Relaxed point defects in LaAsCaTe (R3m)

Each is one defect in a periodic cell, named by the atoms that it adds and removes. Nearby atoms may have rearranged, and its site needn't be the most stable one. Unless it was free, the lattice is the bulk crystal's, which may come from another functional.

One Te vacancy (As16Ca16La16Te15, net moment 1 μB), relaxed in r2SCAN+rVV10:
63
Lattice="8.856 -5.113 -7.2515 0 10.226 -7.2515 17.712 10.226 -7.2515" pbc="T T T"
Ca 24.308 14.034 -18.585
Te 19.933 11.508 -16.605
Te 24.38 11.544 -16.601
Te 22.187 15.341 -16.601
La 15.502 8.95 -14.525
La 19.922 8.95 -14.525
La 24.343 8.946 -14.537
La 17.712 12.778 -14.525
La 22.138 12.781 -14.521
La 19.919 16.609 -14.537
As 11.058 6.384 -12.917
As 15.493 6.388 -12.942
As 19.931 6.388 -12.942
As 24.366 6.384 -12.917
As 13.278 10.223 -12.942
As 17.712 10.226 -12.942
As 22.146 10.223 -12.942
As 15.497 14.067 -12.942
As 19.927 14.067 -12.942
As 17.712 17.91 -12.917
Ca 11.116 3.808 -11.333
Ca 15.495 3.844 -11.275
Ca 19.93 3.844 -11.275
Ca 8.856 7.723 -11.333
Ca 13.286 7.671 -11.284
Ca 17.712 7.674 -11.287
Ca 22.138 7.671 -11.284
Ca 11.076 11.497 -11.275
Ca 15.502 11.502 -11.287
Ca 19.922 11.502 -11.287
Ca 13.294 15.337 -11.275
Ca 17.712 15.337 -11.284
Te 15.491 1.282 -9.354
Te 17.712 5.114 -9.356
Te 15.495 8.946 -9.35
Te 19.929 8.946 -9.35
Te 8.856 12.775 -9.354
Te 13.285 12.782 -9.356
Te 17.712 12.786 -9.35
Te 11.044 1.318 -9.349
Te 13.237 5.115 -9.349
Te 6.664 8.906 -9.349
Te 11.048 8.906 -9.349
La 11.081 -1.28 -7.285
La 13.286 2.555 -7.269
La 15.505 6.383 -7.285
La 4.432 10.236 -7.285
La 8.856 10.228 -7.269
La 13.28 10.236 -7.285
La 17.712 10.226 -7.28
La 8.856 2.531 -7.229
La 6.62 6.404 -7.229
La 11.092 6.404 -7.229
As 8.856 0.016 -5.701
As 6.65 3.839 -5.693
As 11.062 3.839 -5.693
As 4.442 7.662 -5.701
As 8.856 7.661 -5.693
As 13.27 7.662 -5.701
Ca 6.636 1.27 -4.023
Ca 4.418 5.111 -4.023
Ca 8.856 5.113 -4.019
Te 4.427 2.556 -2.105
